Relaxed surfaces of RuCsC3N3 (Fm-3m)

Miller indices refer to the conventional cell with roughly a = 10.4 Å. A slab's termination, or an adsorbate's site, needn't be the most stable one. Unless it was free, the lattice is the bulk crystal's, which may come from another functional.

A (100) slab (12 C, 4 Cs, 12 N and 4 Ru atoms), relaxed in r2SCAN+rVV10 with the first 16 atoms held:
32
Lattice="7.3283 0 0 0 7.3283 0 0 0 24.7407" pbc="T T F"
Ru 0 0 11.369
C 1.422 1.422 11.369
C 5.907 1.422 11.369
N 2.248 2.248 11.369
N 5.08 2.248 11.369
Ru 3.664 3.664 11.369
N 2.248 5.08 11.369
N 5.08 5.08 11.369
C 1.422 5.907 11.369
C 5.907 5.907 11.369
C 0 0 13.379
N 3.664 3.664 13.372
Cs 3.664 0 13.96
Cs 0 3.664 13.96
N 0 0 14.548
C 3.664 3.664 14.54
N 0 0 8.166
C 3.664 3.664 8.179
Cs 3.664 0 9.008
Cs 0 3.664 9.008
C 0 0 9.336
N 3.664 3.664 9.353
Ru 0 0 16.446
Ru 3.664 3.664 16.422
N 1.414 1.414 16.474
N 5.914 1.414 16.474
C 2.24 2.24 16.475
C 5.088 2.24 16.475
C 2.24 5.088 16.475
C 5.088 5.088 16.475
N 1.414 5.914 16.474
N 5.914 5.914 16.474

A (110) slab (18 C, 6 Cs, 18 N and 6 Ru atoms), relaxed in r2SCAN+rVV10:
48
Lattice="7.3283 0 0 0 10.3637 0 0 0 28.2039" pbc="T T F"
N 2.17 0 8.13
N 5.158 0 8.13
C 1.367 0 8.974
C 5.961 0 8.974
Cs 3.664 2.082 10.093
Cs 3.664 8.281 10.093
Ru 0 0 10.459
C 0 2.007 10.453
N 0 3.182 10.475
N 0 7.182 10.475
C 0 8.356 10.453
Ru 0 5.182 10.576
N 1.423 5.182 11.843
N 5.905 5.182 11.843
C 1.424 0 11.866
C 5.904 0 11.866
N 2.255 0 12.69
N 5.073 0 12.69
C 2.246 5.182 12.677
C 5.082 5.182 12.677
Ru 3.664 0 14.102
N 3.664 2 14.102
Cs 0 2.399 14.102
C 3.664 3.166 14.102
Ru 3.664 5.182 14.102
C 3.664 7.198 14.102
Cs 0 7.965 14.102
N 3.664 8.364 14.102
N 2.255 0 15.514
N 5.073 0 15.514
C 2.246 5.182 15.527
C 5.082 5.182 15.527
C 1.424 0 16.338
C 5.904 0 16.338
N 1.423 5.182 16.361
N 5.905 5.182 16.361
Ru 0 5.182 17.628
Ru 0 0 17.745
N 0 3.182 17.729
N 0 7.182 17.729
C 0 2.007 17.751
C 0 8.356 17.751
Cs 3.664 2.082 18.111
Cs 3.664 8.281 18.111
C 1.367 0 19.23
C 5.961 0 19.23
N 2.17 0 20.074
N 5.158 0 20.074

A (410) slab (54 C, 18 Cs, 54 N and 18 Ru atoms), relaxed in r2SCAN+rVV10 with the first 70 atoms held:
144
Lattice="10.3637 0 0 -5.1819 21.3654 0 0 0 30.2893" pbc="T T F"
Ru 0 5.027 12.531
N 2.003 5.027 12.531
C 3.171 5.027 12.531
Ru 5.182 5.027 12.531
C 7.192 5.027 12.531
N 8.361 5.027 12.531
N 0 6.97 13.017
C 5.182 6.978 13.018
N 0 15.567 13.101
C 5.182 15.569 13.094
Cs -2.591 18.223 13.159
Cs 2.591 18.223 13.159
N 0 20.88 13.217
C 5.182 20.878 13.224
C 0 8.104 13.3
N 5.182 8.111 13.302
C -2.011 10.054 13.788
Ru 0 10.054 13.788
C 2.011 10.054 13.788
N 3.179 10.054 13.788
Ru 5.182 10.054 13.788
N 7.185 10.054 13.788
C 0 12.005 14.275
N 5.182 11.997 14.273
Cs 2.591 1.885 14.416
Cs 7.773 1.885 14.416
C 0 20.596 14.351
N 5.182 20.594 14.358
N 0 4.541 14.474
C 5.182 4.54 14.481
N 0 13.138 14.559
C 5.182 13.131 14.557
C -3.171 15.081 15.044
N -2.003 15.081 15.044
Ru 0 15.081 15.044
N 2.003 15.081 15.044
C 3.171 15.081 15.044
Ru 5.182 15.081 15.044
N 0 17.025 15.53
C 5.182 17.032 15.532
C 0 4.258 15.607
N 5.182 4.256 15.615
Cs 2.591 6.912 15.673
Cs 7.773 6.912 15.673
C 0 9.567 15.738
N 5.182 9.569 15.731
C 0 18.158 15.813
N 5.182 18.165 15.815
N -3.179 20.109 16.301
C -2.011 20.109 16.301
Ru 0 20.109 16.301
C 2.011 20.109 16.301
N 3.179 20.109 16.301
Ru 5.182 20.109 16.301
N 0 0.686 16.787
C 5.182 0.694 16.789
N 0 9.283 16.872
C 5.182 9.285 16.864
Cs -2.591 11.939 16.93
Cs 2.591 11.939 16.93
N 0 14.596 16.988
C 5.182 14.594 16.995
C 0 1.82 17.07
N 5.182 1.827 17.072
Ru 0 3.77 17.558
C 2.011 3.77 17.558
N 3.179 3.77 17.558
Ru 5.182 3.77 17.558
N 7.185 3.77 17.558
C 8.353 3.77 17.558
N 0 1.502 8.451
C 0 0.813 9.397
N 5.182 5.793 9.418
C 0 5.99 9.486
Cs 2.321 3.343 9.619
Cs 8.043 3.343 9.619
C 5.182 5.528 10.557
N 0 5.582 10.587
N 0 10.77 10.667
C 5.182 10.788 10.684
N 5.182 18.282 10.717
C 5.182 19.442 10.82
Cs 2.581 8.233 10.872
Cs 7.782 8.233 10.872
C 2.005 0.032 11.287
N 3.18 0.029 11.307
N 7.184 0.029 11.307
C 8.359 0.032 11.287
Ru 0 0.056 11.297
Ru 5.182 0.075 11.393
N 5.182 1.951 11.731
C 0 1.959 11.835
C 0 10.532 11.812
N 5.182 10.534 11.829
N 5.182 15.54 11.926
C 5.182 3.087 12.032
C 0 15.929 11.984
N 0 3.102 12.081
Cs -2.657 13.227 12.089
Cs 2.657 13.227 12.089
C 0 5.725 18.033
N 5.182 5.692 18.048
C 0 14.304 18.122
N 5.182 14.289 18.123
Cs -2.648 16.911 18.136
Cs 2.648 16.911 18.136
C 0 19.656 18.245
C 5.182 6.837 18.278
N 0 6.867 18.27
N 5.182 19.606 18.268
N -2 8.809 18.734
Ru 0 8.82 18.71
N 2 8.809 18.734
C 3.168 8.798 18.734
Ru 5.182 8.805 18.683
C 7.196 8.798 18.734
N 0 10.745 19.223
C 5.182 10.729 19.215
C 5.182 19.285 19.397
N 0 19.412 19.391
C 0 3.3 19.521
C 0 11.876 19.514
N 5.182 11.864 19.49
Cs 2.121 0.751 19.599
Cs 8.243 0.751 19.599
Ru 0 13.841 19.947
N -3.182 13.795 19.987
C -2.014 13.813 19.995
C 2.014 13.813 19.995
N 3.182 13.795 19.987
Ru 5.182 13.795 19.958
N 5.182 15.706 20.481
C 0 15.774 20.46
N 0 2.943 20.631
N 0 16.916 20.72
C 5.182 16.841 20.752
C -3.17 18.793 21.247
N -1.998 18.81 21.237
Ru 0 18.758 21.179
N 1.998 18.81 21.237
C 3.17 18.793 21.247
Ru 5.182 18.79 21.208
C 5.182 20.692 21.888
N 0 0.407 22.326

A (210) slab (30 C, 10 Cs, 30 N and 10 Ru atoms), relaxed in r2SCAN+rVV10 with the first 36 atoms held:
80
Lattice="10.3637 0 0 -5.1819 11.587 0 0 0 29.9145" pbc="T T F"
C 5.182 7.851 12.448
N 0 7.848 12.455
C 0 4.116 12.828
N 5.182 4.109 12.825
Cs -2.591 10.428 13.088
Cs 2.591 10.428 13.088
C 5.182 5.154 13.347
N 0 5.161 13.351
C 0 1.418 13.727
N 5.182 1.422 13.721
N -2.003 6.952 14.246
Ru 0 6.952 14.246
N 2.003 6.952 14.246
C 3.171 6.952 14.246
Ru 5.182 6.952 14.246
C 7.192 6.952 14.246
N 0 0.896 14.772
C 5.182 0.899 14.766
N 0 8.744 15.142
C 5.182 8.75 15.146
Cs 2.591 3.476 15.405
Cs 7.773 3.476 15.405
C 0 9.789 15.665
N 5.182 9.795 15.668
N 0 6.056 16.038
C 5.182 6.053 16.045
Ru 0 0 16.564
N 2.003 0 16.564
C 3.171 0 16.564
Ru 5.182 0 16.564
C 7.192 0 16.564
N 8.361 0 16.564
C 0 5.534 17.083
N 5.182 5.531 17.09
N 0 1.792 17.46
C 5.182 1.798 17.463
N 0 6.596 7.99
C 0 7.552 8.659
N 0 3.774 9.11
N -3.184 9.266 9.692
C -2.013 9.27 9.697
Ru 0 9.256 9.745
C 2.013 9.27 9.697
N 3.184 9.266 9.692
Ru 5.182 9.314 9.752
C 0 3.192 10.121
Cs -2.131 5.716 10.574
Cs 2.131 5.716 10.574
N 5.182 11.033 10.568
C 0 11.051 10.62
C 0 0.509 11.058
N 5.182 0.512 11.134
N 5.182 8.33 11.379
C 0 8.39 11.413
Ru 0 2.303 11.938
C 2.011 2.307 11.939
C 8.353 2.307 11.939
N 3.18 2.312 11.965
Ru 5.182 2.278 12.018
N 7.184 2.312 11.965
Cs -2.327 8.229 17.804
Cs 2.327 8.229 17.804
C 0 2.853 17.949
N 5.182 2.839 18.004
N 5.182 10.605 18.331
C 0 10.943 18.501
N 3.181 4.624 18.846
Ru 5.182 4.595 18.751
N 7.183 4.624 18.846
C -2.007 4.625 18.873
Ru 0 4.615 18.863
C 2.007 4.625 18.873
C 5.182 9.933 19.293
C 0 6.476 19.69
N 0 10.876 19.667
Cs 2.324 1.024 19.86
Cs 8.04 1.024 19.86
N 0 7.618 19.932
C 0 3.495 20.575
N 0 2.638 21.369
